Relaxed structures from a DFT study of As on N's site in GaAl7N8 (Cm)

They can include metastable forms and reference structures, such as a clean host or a free molecule. Learned potentials proposed many of the starting structures, and made any amorphous part.

A periodic cell (Al28AsGa4N31, charge +3, atomic moments summing to 0.6 μB), relaxed in r2SCAN:
64
Lattice="-5.0094 -6.2314 -5.3961 5.0094 -6.2314 5.3961 -5.0098 -6.2314 5.3975" pbc="T T T"
Al -5.005 -7.789 -2.682
N -4.377 -9.368 -1.86
Al -2.487 -9.353 -1.854
Al -7.521 -9.363 -1.827
N -4.312 -6.292 -1.777
Al -1.829 -3.085 -1.751
Al -2.416 -6.355 -1.701
N -6.925 -9.309 -0.04
Ga -4.996 -9.314 -0.041
N -1.889 -9.317 -0.048
Al -5 -6.226 -0.012
Ga -0.01 -6.244 0.049
N -1.935 -6.232 0.056
N -1.911 -3.126 0.064
Al -0.019 -3.123 0.167
Al -2.549 -10.905 0.605
Al -7.401 -10.898 0.737
N 0.753 -10.888 0.81
N -4.398 -10.95 0.906
N 0.592 -7.853 0.934
N -4.4 -7.758 0.896
Al -2.53 -7.798 0.905
Al -2.541 -4.677 0.922
N 0.605 -4.674 0.945
N 0.601 -1.552 0.941
Al 0.93 -10.984 2.631
Al -5.027 -7.678 2.627
Al -4.994 -14.063 2.669
N -6.864 -14.025 2.718
N -1.902 -14.021 2.694
Al -4.985 -10.964 2.666
N -7.046 -10.927 2.693
Al -0.121 -7.81 2.667
N -2.023 -7.742 2.717
N -1.898 -4.659 2.695
Al -0.006 -4.706 2.716
As -1.528 -10.591 2.825
N 0.071 -9.572 3.438
Al 2.465 -6.263 3.547
N -4.401 -15.58 3.578
N -4.406 -12.474 3.559
N -4.691 -9.323 3.63
N 0.569 -6.306 3.573
N -4.397 -6.214 3.557
Al -2.519 -6.162 3.593
Al -2.575 -12.686 3.76
Al -2.818 -9.018 3.851
N 3.046 -6.27 5.339
Al -4.979 -15.595 5.372
Ga -0.124 -9.377 5.422
N -1.872 -6.254 5.372
Al 0.009 -6.288 5.364
Ga 4.998 -6.224 5.386
N -1.907 -12.48 5.451
N -2.07 -9.287 5.52
Al -2.532 -14.055 6.324
Al -2.531 -10.911 6.338
N 0.578 -10.932 6.302
N 0.601 -7.801 6.276
Al 2.481 -7.791 6.294
Al -2.521 -7.717 6.38
N -1.907 -14.017 8.074
N -1.91 -10.931 8.109
Al -0.017 -10.897 8.094

A periodic cell (Al28AsGa4N31, charge +3, atomic moments summing to 2 μB), relaxed in r2SCAN:
64
Lattice="-5.0094 -6.2314 -5.3961 5.0094 -6.2314 5.3961 -5.0098 -6.2314 5.3975" pbc="T T T"
Al -5.006 -7.793 -2.696
Al -2.5 -9.341 -1.861
Al -7.542 -9.392 -1.821
N -4.387 -9.347 -1.843
N -4.344 -6.275 -1.77
Al -2.419 -6.324 -1.734
Al -2.398 -3.024 -1.728
N -6.975 -9.323 -0.029
Ga -5.045 -9.294 -0.035
N -1.916 -9.328 -0.04
Al -5.004 -6.228 0.013
N -1.958 -6.235 0.043
N -1.906 -3.107 0.048
Ga -0.033 -6.224 0.062
Al -0.028 -3.116 0.06
Al -2.694 -10.895 0.523
Al -7.422 -10.91 0.798
N -4.496 -10.931 0.906
N 0.676 -10.875 0.86
N -4.406 -7.761 0.92
Al -2.527 -7.797 0.91
N 0.597 -7.832 0.925
Al -2.526 -4.667 0.914
N 0.61 -4.641 0.926
N 0.601 -1.571 0.924
Al -5.028 -14.054 2.674
N -6.9 -14.026 2.69
N -1.907 -14.049 2.703
N -7.059 -10.908 2.708
Al -5.055 -10.905 2.705
As -1.582 -10.892 2.685
Al 0.843 -10.905 2.705
N -1.908 -7.769 2.703
Al 0.003 -7.784 2.703
Al -5.035 -7.746 2.675
N -1.896 -4.668 2.69
Al -0.002 -4.67 2.701
Al 2.481 -6.234 3.535
N -4.423 -15.579 3.586
N -4.473 -12.471 3.572
N -4.514 -9.332 3.609
N 0.694 -9.293 3.595
N -4.388 -6.227 3.55
Al -2.505 -6.184 3.581
N 0.588 -6.227 3.59
Al -2.668 -12.772 3.784
Al -2.7 -9.033 3.779
Al -5.007 -15.572 5.38
N -1.915 -12.485 5.433
N -1.967 -9.326 5.429
Ga -0.004 -9.346 5.407
N -1.909 -6.256 5.371
Al -0.024 -6.275 5.37
N 3.043 -6.247 5.352
Al -2.527 -14.048 6.337
Al -2.52 -10.907 6.308
N 0.593 -10.932 6.309
Al -2.523 -7.754 6.334
N 0.605 -7.755 6.315
Al 2.483 -7.783 6.305
N -1.896 -14.005 8.088
N -1.908 -10.909 8.089
Al -0.013 -10.905 8.088
Ga -0.007 -12.467 10.772

A periodic cell (Al28AsGa4N31, charge +6), relaxed in r2SCAN:
64
Lattice="-5.0094 -6.2314 -5.3961 5.0094 -6.2314 5.3961 -5.0098 -6.2314 5.3975" pbc="T T T"
Ga -4.952 -6.249 -5.335
Al -4.981 -7.802 -2.643
Al -2.275 -9.191 -1.871
N -4.297 -9.425 -1.74
N -4.403 -6.256 -1.735
Al -2.469 -6.233 -1.727
Al -2.448 -3.117 -1.722
Al -3.507 -10.882 -0.858
N -6.932 -12.467 0.027
N -6.999 -9.348 0.022
N -1.948 -6.251 0.048
Ga -0.018 -6.225 0.04
Al -0.011 -3.124 0.049
N -1.999 -12.349 0.079
N -1.961 -9.467 0.082
Al 0.054 -9.345 0.066
Ga -5.126 -9.176 0.079
N -1.896 -3.097 0.053
Al -7.488 -10.915 0.911
N -4.293 -10.934 0.89
Al -2.532 -4.67 0.926
N 0.605 -4.646 0.936
N 0.61 -10.88 0.96
Al -2.509 -7.765 0.976
N 0.595 -7.808 0.977
N -4.376 -7.731 0.974
N 0.607 -1.603 0.978
As -2.308 -10.914 1.277
Al -0.103 -4.669 2.617
Al -4.962 -13.999 2.724
N -6.844 -13.92 2.704
N -6.941 -10.909 2.727
Al -4.974 -7.8 2.729
N -1.94 -4.67 2.723
N -1.871 -14.05 2.758
Al -5.024 -10.902 2.757
Al 0.488 -10.907 2.77
N -1.873 -7.774 2.758
Al 0.023 -7.784 2.753
Al 2.682 -6.39 3.535
Al -2.557 -15.618 3.618
N -4.351 -12.434 3.578
N -4.396 -9.365 3.62
N 0.64 -9.318 3.629
N -4.427 -6.246 3.62
Al -2.524 -6.193 3.627
N -4.474 -15.563 3.656
N 0.68 -6.143 3.701
Al -2.568 -12.74 3.824
Al -2.603 -9.07 3.819
N -1.897 -12.469 5.492
Al 0.011 -12.434 5.465
N -1.946 -9.351 5.485
Ga 0.005 -9.374 5.463
Al -0.083 -6.376 5.48
Al -2.534 -14.043 6.366
Al -2.536 -10.912 6.361
N 0.589 -10.934 6.387
Al -2.52 -7.763 6.36
N 0.637 -7.788 6.366
Al 2.502 -7.822 6.37
N -1.844 -14.11 8.104
N -1.962 -10.912 8.249
Al 0.009 -10.91 8.16

A periodic cell (Al28AsGa4N31, charge +5, atomic moments summing to 0.4 μB), relaxed in r2SCAN:
64
Lattice="-5.0094 -6.2314 -5.3961 5.0094 -6.2314 5.3961 -5.0098 -6.2314 5.3975" pbc="T T T"
Ga -4.956 -6.249 -5.338
Al -4.986 -7.792 -2.64
Al -2.284 -9.169 -1.883
N -4.308 -9.424 -1.755
N -4.396 -6.261 -1.716
Al -2.478 -6.204 -1.736
Al -2.455 -3.144 -1.732
Al -3.51 -10.891 -0.899
N -6.951 -12.453 0.035
N -1.998 -12.385 0.018
N -7.017 -9.361 0.028
N -1.953 -9.431 0.028
N -1.943 -6.246 0.049
Ga -0.005 -6.226 0.026
Al 0.007 -3.124 0.036
Al 0.049 -9.342 0.064
Ga -5.137 -9.194 0.08
Al -4.996 -6.214 0.089
N -1.889 -3.103 0.052
N -4.323 -10.932 0.845
Al -2.527 -4.669 0.93
N 0.61 -4.647 0.935
Al -7.523 -10.914 0.955
N 0.558 -10.879 1.01
Al -2.5 -7.77 0.974
N 0.592 -7.81 0.979
N -4.369 -7.749 0.976
N 0.602 -1.6 0.981
As -2.295 -10.917 1.211
Al -0.117 -4.669 2.606
Al -4.943 -13.98 2.736
N -6.836 -13.898 2.704
N -6.891 -10.909 2.729
Al -4.95 -7.823 2.74
N -1.949 -4.669 2.732
N -1.873 -14.012 2.766
Al -4.993 -10.903 2.753
Al 0.227 -10.904 2.836
N -1.875 -7.807 2.768
Al 0.019 -7.792 2.755
Al 2.682 -6.413 3.515
Al -2.555 -15.589 3.621
N -4.316 -12.428 3.583
N -4.357 -9.375 3.624
N 0.648 -9.313 3.645
N -4.427 -6.247 3.618
Al -2.526 -6.22 3.632
N -4.468 -15.562 3.655
N 0.667 -6.148 3.682
Al -2.476 -12.572 3.797
Al -2.507 -9.24 3.794
N -1.889 -12.482 5.54
Ga 0.004 -9.362 5.482
N -1.941 -9.334 5.538
Al -0.098 -6.363 5.476
Al -2.535 -14.049 6.358
Al -2.527 -10.911 6.374
N 0.595 -10.933 6.395
Al -2.524 -7.755 6.358
N 0.642 -7.77 6.369
Al 2.51 -7.817 6.366
N -1.831 -14.134 8.099
Al 0.01 -10.908 8.167
N -1.97 -10.912 8.262

A periodic cell (Al56AsGa8N63), relaxed in r2SCAN:
128
Lattice="-10.0192 -6.2314 0.0014 10.0192 -6.2314 -0.0014 -0.0004 -6.2314 10.7936" pbc="T T T"
Ga -5.007 -9.343 0.004
N -1.905 -9.347 0.007
Al -0.004 -9.345 0.005
N 3.063 -9.341 0.005
Al -5.001 -6.231 0.006
N -1.948 -6.231 0.004
Ga 0.004 -6.231 0.005
N 3.105 -6.231 0.003
Al 5.008 -6.231 -0.001
N 8.053 -6.231 0.002
Ga -5.007 -3.118 0.004
N -1.905 -3.115 0.007
Al -0.004 -3.116 0.005
N 3.063 -3.121 0.005
Al -2.515 -10.9 0.906
N 0.607 -10.871 0.916
Al 2.502 -10.887 0.862
Al -7.518 -7.807 0.863
N -4.384 -7.756 0.921
Al -2.494 -7.792 0.91
N 0.625 -7.824 0.919
Al 2.518 -7.784 0.908
N 5.616 -7.755 0.924
Al 7.504 -7.793 0.904
N -4.384 -4.705 0.92
Al -2.494 -4.671 0.91
Al 2.518 -4.678 0.908
N 5.616 -4.706 0.924
N 0.625 -4.638 0.919
N 0.607 -1.59 0.915
N 3.118 -10.877 2.617
N -6.902 -7.819 2.618
Al -5.006 -10.906 2.708
N -1.922 -10.89 2.697
Al -0.036 -10.884 2.684
Al -4.999 -7.776 2.697
N -1.863 -7.807 2.694
Al 0.029 -7.798 2.697
N 3.114 -7.785 2.702
Al 5.013 -7.788 2.706
N 8.097 -7.805 2.696
Al -4.999 -4.687 2.697
N -1.863 -4.656 2.694
Al 0.029 -4.665 2.697
N 3.114 -4.678 2.702
Al -0.035 -1.579 2.684
Al 2.385 -12.463 3.285
N 0.517 -12.463 3.534
N -4.281 -6.231 3.502
Al -2.475 -12.463 3.603
N 0.639 -9.357 3.559
Al 2.536 -9.355 3.6
N 5.592 -9.357 3.602
Al 7.497 -9.356 3.591
Al -7.483 -9.339 3.601
N -4.427 -9.336 3.603
Al -2.522 -9.338 3.592
Al -2.415 -6.231 3.565
N 0.6 -6.231 3.599
Al 2.508 -6.232 3.592
N 5.643 -6.231 3.563
N 0.639 -3.106 3.559
Ga -4.998 -12.462 5.4
N -1.872 -12.463 5.401
Al 0.06 -12.463 5.401
As 3.104 -12.463 5.388
N -6.904 -9.435 5.413
N -1.949 -9.353 5.383
Al -4.991 -9.348 5.414
Ga -0.017 -9.327 5.38
N 3.116 -9.259 5.412
Al 5.028 -9.345 5.413
N 8.07 -9.341 5.382
Ga -4.679 -6.231 5.396
N -1.891 -6.231 5.403
Al 0.015 -6.231 5.399
N 3.066 -6.231 5.388
Ga -0.017 -3.135 5.38
Al -2.481 -14.011 6.306
Al -7.508 -10.951 6.311
N -4.377 -10.879 6.326
Al -2.481 -10.914 6.306
Al 7.578 -10.882 6.326
Al -2.441 -7.812 6.327
N 5.642 -7.813 6.325
N 0.615 -7.749 6.328
Al 2.511 -7.743 6.31
N 0.615 -4.713 6.328
N 0.55 -14.039 6.357
N 0.55 -10.886 6.357
N 5.717 -10.824 6.356
N -4.302 -7.869 6.357
Al 2.407 -14.284 6.457
Al 2.407 -10.642 6.457
Al -4.996 -14.022 8.101
N -1.915 -14.016 8.116
Al -0.03 -14.024 8.13
Al -10.004 -10.909 8.114
N -6.905 -10.907 8.105
Al -4.997 -10.902 8.101
N -1.915 -10.909 8.116
Al -0.03 -10.901 8.129
Al 5.018 -10.896 8.099
N 8.146 -10.908 8.119
Al -5.001 -7.798 8.1
N -1.873 -7.786 8.121
Al 0.015 -7.785 8.113
N 3.114 -7.787 8.104
N 3.115 -14.075 8.172
N 3.115 -10.85 8.172
Al -2.492 -15.581 9.003
N 0.595 -15.582 9.007
Al 2.497 -15.605 9.034
Al -7.489 -12.463 8.999
N -4.423 -12.462 9.001
Al -2.525 -12.463 9.004
N 0.622 -12.463 8.956
Al 2.521 -12.463 8.991
N 5.598 -12.462 8.99
Al 7.506 -12.463 8.992
N -4.381 -9.349 8.967
Al -2.492 -9.345 9.003
N 0.595 -9.343 9.007
Al 2.497 -9.32 9.034
N 5.638 -9.344 8.965
N 0.638 -6.231 8.965
N -6.913 -12.463 10.792
Ga 10.004 -12.462 10.79

A periodic cell (Al56AsGa8N63, charge +2, atomic moments summing to 1.3 μB), relaxed in r2SCAN:
128
Lattice="-10.0192 -6.2314 0.0014 10.0192 -6.2314 -0.0014 -0.0004 -6.2314 10.7936" pbc="T T T"
Ga -5 -9.346 0.004
N -1.897 -9.35 0.007
Al 0.001 -9.343 0.006
N 3.068 -9.34 0.008
N -6.912 -6.233 0.004
Al -4.997 -6.232 0.003
N -1.952 -6.23 0
Ga -0.002 -6.231 0.004
Al 5.014 -6.231 0.005
N 8.059 -6.23 0.002
Ga 10.005 -6.231 -0.002
Ga -4.997 -3.113 0.005
N -1.906 -3.112 0.006
Al -0.006 -3.119 0.004
N 3.069 -3.132 0.003
Al -7.516 -7.823 0.844
Al -2.511 -10.902 0.905
N 0.618 -10.873 0.923
Al 2.503 -10.893 0.86
N -4.382 -7.755 0.919
Al -2.493 -7.795 0.898
N 0.622 -7.822 0.919
Al 2.512 -7.78 0.909
N 5.618 -7.756 0.926
Al 7.505 -7.789 0.903
N -4.391 -4.706 0.922
Al -2.497 -4.668 0.899
Al 2.514 -4.689 0.901
N 5.621 -4.705 0.922
N 0.622 -4.64 0.917
N 0.612 -1.589 0.919
N -6.898 -7.85 2.614
N -1.912 -10.901 2.7
Al -0.033 -10.882 2.686
N 3.116 -10.908 2.673
Al -4.997 -7.806 2.681
N -1.879 -7.811 2.692
Al 0.018 -7.8 2.691
N 3.107 -7.795 2.701
Al 5.008 -7.786 2.702
N 8.101 -7.798 2.698
Al -4.992 -4.671 2.691
N -1.881 -4.655 2.692
Al 0.016 -4.672 2.687
N 3.109 -4.697 2.693
Al 5.009 -4.686 2.697
Al -0.043 -1.592 2.68
Al 2.366 -12.525 3.208
N -4.324 -6.237 3.511
Al -2.409 -6.234 3.538
Al -2.494 -12.464 3.599
N 0.547 -12.473 3.564
Al -7.497 -9.376 3.576
Al -2.521 -9.351 3.587
N 0.63 -9.357 3.561
N 5.591 -9.357 3.604
N -4.426 -9.347 3.598
Al 2.519 -9.342 3.604
Al 7.496 -9.347 3.587
N 0.578 -6.234 3.601
Al 2.494 -6.241 3.586
N 5.633 -6.235 3.563
N 0.631 -3.115 3.553
Ga -5.008 -12.461 5.394
N -1.887 -12.458 5.399
Al 0.008 -12.454 5.399
As 3.163 -12.433 5.398
N -6.909 -9.441 5.39
Al -4.996 -9.372 5.392
N -1.956 -9.358 5.388
Ga -0.019 -9.329 5.377
N 3.112 -9.26 5.409
Al 5.025 -9.316 5.404
N 8.07 -9.325 5.385
Ga -4.468 -6.21 5.404
N -1.956 -6.225 5.403
Al -0.006 -6.23 5.395
N 3.055 -6.236 5.379
Ga -0.022 -3.133 5.363
Al -2.498 -14 6.309
N 0.588 -14.007 6.33
Al -7.519 -10.971 6.306
N -4.39 -10.877 6.324
Al -2.501 -10.916 6.309
N 0.588 -10.908 6.34
Al 7.593 -10.848 6.345
N -4.346 -7.862 6.341
Al -2.433 -7.831 6.338
N 5.633 -7.806 6.326
N 0.596 -7.747 6.325
Al 2.498 -7.732 6.314
N 0.599 -4.706 6.322
N 5.696 -10.81 6.357
Al 2.389 -14.378 6.462
Al 2.419 -10.581 6.503
Al 0.014 -17.136 8.117
Al -5.003 -14.014 8.103
N -1.904 -14.011 8.104
Al -0.025 -14.01 8.132
N 3.12 -14.043 8.125
N -6.914 -10.898 8.097
Al -5.003 -10.903 8.1
N -1.91 -10.906 8.105
Al -0.028 -10.901 8.131
Al 5.027 -10.884 8.126
N 8.143 -10.9 8.124
Al -4.989 -7.792 8.116
N -1.887 -7.784 8.119
Al 0.008 -7.781 8.117
N 3.107 -7.784 8.102
N 3.124 -10.85 8.18
Al -2.487 -15.569 9.009
N 0.604 -15.571 8.997
Al 2.497 -15.606 9.035
Al -7.495 -12.459 9
N -4.424 -12.457 8.998
Al -2.525 -12.459 8.999
N 0.626 -12.457 8.954
N 5.601 -12.458 8.989
Al 7.51 -12.457 9
Al 2.514 -12.448 9.006
N -4.385 -9.348 8.961
Al -2.492 -9.348 9.007
N 0.594 -9.341 9
Al 2.495 -9.312 9.043
N 5.644 -9.332 8.964
N 0.634 -6.227 8.965
N 3.11 -12.47 10.792

A periodic cell (Al56AsGa8N63, charge +4), relaxed in r2SCAN:
128
Lattice="-10.0192 -6.2314 0.0014 10.0192 -6.2314 -0.0014 -0.0004 -6.2314 10.7936" pbc="T T T"
N -1.894 -9.363 0.012
Al 0.001 -9.359 0.038
Ga 5.03 -9.342 0.017
N -6.907 -6.235 0.001
N -1.952 -6.229 0.005
Ga -0.005 -6.232 0.035
Al 5.019 -6.23 0.029
N 8.066 -6.235 0.005
Ga 10.01 -6.235 0.01
Al 0.002 -3.12 0.002
N 3.084 -9.372 0.101
N 3.118 -6.234 0.052
Al -7.518 -7.818 0.821
Al -2.497 -10.912 0.915
N 0.631 -10.892 0.949
Al 2.519 -10.926 0.916
N -4.374 -7.765 0.895
Al -2.486 -7.804 0.882
N 0.636 -7.829 0.927
Al 2.523 -7.789 0.944
N 5.628 -7.757 0.937
Al 7.519 -7.79 0.91
N -4.375 -4.703 0.902
Al -2.486 -4.655 0.883
Al 2.517 -4.682 0.916
N 5.632 -4.704 0.93
N 0.633 -4.635 0.922
N 0.619 -1.594 0.923
N -6.881 -7.838 2.594
N -1.886 -10.92 2.714
Al -0.002 -10.911 2.711
N 3.155 -10.928 2.723
Al -4.967 -7.797 2.65
N -1.847 -7.835 2.672
Al 0.041 -7.818 2.691
N 3.107 -7.794 2.743
Al 5.011 -7.786 2.708
N 8.125 -7.785 2.708
Al -4.961 -4.656 2.665
Al 0.029 -4.651 2.682
N 3.11 -4.677 2.727
Al 5.013 -4.689 2.69
N -1.851 -4.622 2.672
Al -0.016 -1.575 2.688
Al 2.459 -12.513 3.277
N -4.234 -6.222 3.418
Al -2.338 -6.23 3.429
Al -7.523 -9.341 3.52
Al -2.502 -12.468 3.601
N 0.642 -12.491 3.632
Al -2.497 -9.361 3.563
N 0.638 -9.371 3.575
Al 2.527 -9.364 3.605
N 5.602 -9.354 3.605
N -4.408 -9.343 3.582
Al 7.505 -9.333 3.581
N 0.563 -6.228 3.601
Al 2.484 -6.233 3.594
N 5.626 -6.229 3.57
N 0.633 -3.104 3.574
Al -4.925 -9.419 5.349
Ga -4.158 -6.079 5.264
N -1.905 -12.456 5.403
Al -0.015 -12.48 5.416
N -1.995 -9.354 5.394
Ga -0.014 -9.36 5.377
N 3.101 -9.361 5.42
Al 5.018 -9.321 5.393
N 8.05 -9.315 5.389
Ga 9.967 -9.343 5.366
N -6.901 -9.157 5.392
As -6.378 -7.167 5.423
N -2.009 -6.198 5.386
Al 0.008 -6.212 5.386
N 3.036 -6.206 5.4
Ga 5.003 -6.242 5.389
Al -2.52 -13.993 6.318
N 0.612 -10.959 6.329
N -4.417 -10.872 6.331
Al -2.514 -10.928 6.319
N 5.661 -10.819 6.346
Al -2.328 -7.811 6.325
N 0.564 -7.751 6.313
Al 2.486 -7.765 6.309
N 5.607 -7.811 6.32
N -4.63 -7.737 6.275
N 0.595 -4.68 6.327
N 0.48 -14.011 6.397
Al -7.548 -10.977 6.368
Al 7.591 -10.787 6.389
Al 2.412 -10.685 6.481
Al 2.176 -14.388 6.818
Al 0.002 -17.137 8.142
N -1.971 -14.018 8.127
N -6.927 -10.884 8.115
Al -5.014 -10.9 8.118
N -1.915 -10.909 8.098
Al -0.031 -10.921 8.137
N 3.113 -10.94 8.133
Al 5.013 -10.917 8.124
N 8.134 -10.901 8.138
N -1.916 -7.779 8.103
Al 0.008 -7.789 8.124
N 3.093 -7.805 8.089
Al 5.006 -7.792 8.103
Al -0.121 -14.012 8.204
Al 4.963 -14.016 8.198
N 3.088 -14.098 8.342
N -4.385 -9.342 8.949
Al -2.521 -15.58 9.033
N 0.592 -15.577 9.016
Al -7.501 -12.48 9.006
N -4.443 -12.457 8.989
Al -2.548 -12.452 9.012
N 0.602 -12.469 8.979
N 5.598 -12.464 9.004
Al 7.5 -12.457 9.017
Al -2.496 -9.353 9.007
N 0.592 -9.356 8.987
N 5.615 -9.358 8.951
Al 2.493 -9.346 9.017
N 0.627 -6.234 8.964
Al 2.484 -12.472 9.088
Al 2.484 -15.654 9.168
Al -4.994 -12.464 10.791
N 3.065 -9.376 10.778
Ga 5.015 -9.358 10.792
N -1.897 -9.335 10.787

A periodic cell (Al56AsGa8N63, charge -1, atomic moments summing to 0.4 μB), relaxed in r2SCAN:
128
Lattice="-10.0192 -6.2314 0.0014 10.0192 -6.2314 -0.0014 -0.0004 -6.2314 10.7936" pbc="T T T"
Al -0.015 -9.351 0.016
N -1.919 -9.349 0.016
N -6.915 -6.242 0.006
Al -5.005 -6.233 0
N -1.948 -6.231 0.008
N 3.102 -6.227 0.008
N 8.053 -6.235 0.004
N -1.904 -3.119 0.008
Al -0.004 -3.118 0.002
N 3.058 -3.124 0.002
Ga 5.01 -3.115 0
Al 2.496 -10.886 0.848
Al -2.522 -10.904 0.905
N 0.602 -10.878 0.919
Al -7.524 -7.809 0.864
N -4.39 -7.756 0.917
Al -2.502 -7.792 0.91
N 0.62 -7.825 0.917
Al 2.514 -7.794 0.89
N 5.606 -7.763 0.918
Al 7.496 -7.799 0.899
N -4.396 -4.703 0.914
Al -2.506 -4.671 0.907
Al 2.51 -4.682 0.906
N 5.61 -4.711 0.922
N 0.616 -4.64 0.919
N 0.601 -1.593 0.914
N 3.109 -10.88 2.618
N -6.904 -7.816 2.61
Al -5.013 -10.904 2.705
N -1.923 -10.896 2.693
Al -0.036 -10.89 2.683
Al -5.005 -7.779 2.694
N -1.864 -7.801 2.691
Al 0.028 -7.795 2.692
N 3.105 -7.786 2.699
Al 5.003 -7.787 2.702
N 8.09 -7.805 2.691
Al -5.009 -4.685 2.692
N -1.873 -4.659 2.691
Al 0.023 -4.665 2.7
N 3.109 -4.682 2.688
Al -0.037 -1.579 2.684
Al 2.395 -12.466 3.316
N 0.516 -12.463 3.527
N -4.301 -6.23 3.504
Al -2.489 -12.464 3.601
N 0.633 -9.356 3.553
Al 2.531 -9.356 3.598
N 5.584 -9.356 3.598
Al 7.488 -9.357 3.586
Al -7.481 -9.34 3.59
N -4.408 -9.337 3.586
Al -2.515 -9.338 3.583
Al -2.433 -6.233 3.566
N 0.595 -6.234 3.592
Al 2.505 -6.223 3.603
N 5.629 -6.231 3.565
N 0.632 -3.107 3.559
N -6.847 -9.452 5.336
As 3.046 -12.575 5.442
N -1.883 -12.457 5.391
Al 0.053 -12.457 5.394
Ga -5.025 -12.447 5.41
N -1.945 -9.352 5.376
Al -4.98 -9.35 5.4
Ga -0.013 -9.328 5.38
N 3.111 -9.263 5.409
Al 5.023 -9.345 5.412
N 8.05 -9.347 5.375
Ga -4.734 -6.239 5.398
N -1.901 -6.24 5.39
Al 0.004 -6.244 5.389
N 3.042 -6.2 5.408
Ga -0.028 -3.138 5.39
Al -2.482 -14.009 6.3
N 0.49 -14.018 6.341
N -4.361 -10.878 6.325
Al -2.476 -10.913 6.302
Al 7.57 -10.894 6.316
N 5.703 -10.832 6.348
Al -2.442 -7.81 6.319
N 0.614 -7.754 6.324
N 5.636 -7.81 6.319
Al 2.51 -7.733 6.31
N 0.567 -4.74 6.312
Al -7.54 -10.861 6.365
N 0.552 -10.882 6.35
Al 2.42 -10.671 6.437
N -4.294 -7.87 6.353
Al 2.353 -14.448 6.545
Al -4.996 -14.025 8.098
N -1.927 -14.02 8.115
Al -0.038 -14.035 8.123
N -6.848 -10.974 8.138
Al -10.011 -10.904 8.103
Al -4.977 -10.917 8.104
N -1.907 -10.913 8.115
Al -0.021 -10.906 8.123
Al 5.02 -10.899 8.097
N 8.136 -10.911 8.113
Al -4.986 -7.791 8.103
N -1.869 -7.786 8.116
Al 0.018 -7.785 8.108
N 3.114 -7.8 8.105
N 3.173 -14.024 8.217
N 3.118 -10.847 8.166
Al 2.465 -15.615 8.919
Al -2.492 -15.585 9.005
N 0.543 -15.587 9.032
Al -7.483 -12.479 9.004
N -4.403 -12.477 9.005
Al -2.516 -12.468 9.005
N 0.624 -12.468 8.952
Al 2.532 -12.459 8.989
N 5.618 -12.453 8.995
Al 7.513 -12.461 8.992
N -4.363 -9.354 8.961
Al -2.484 -9.346 9.001
N 0.592 -9.345 9.005
Al 2.495 -9.325 9.027
N 5.638 -9.346 8.963
N 0.639 -6.231 8.962
N 3.034 -15.58 10.754
Ga 0.005 -12.466 10.791
Al 5.003 -12.466 10.787
Ga 10.005 -12.464 10.785
Ga -5.037 -9.351 10.774
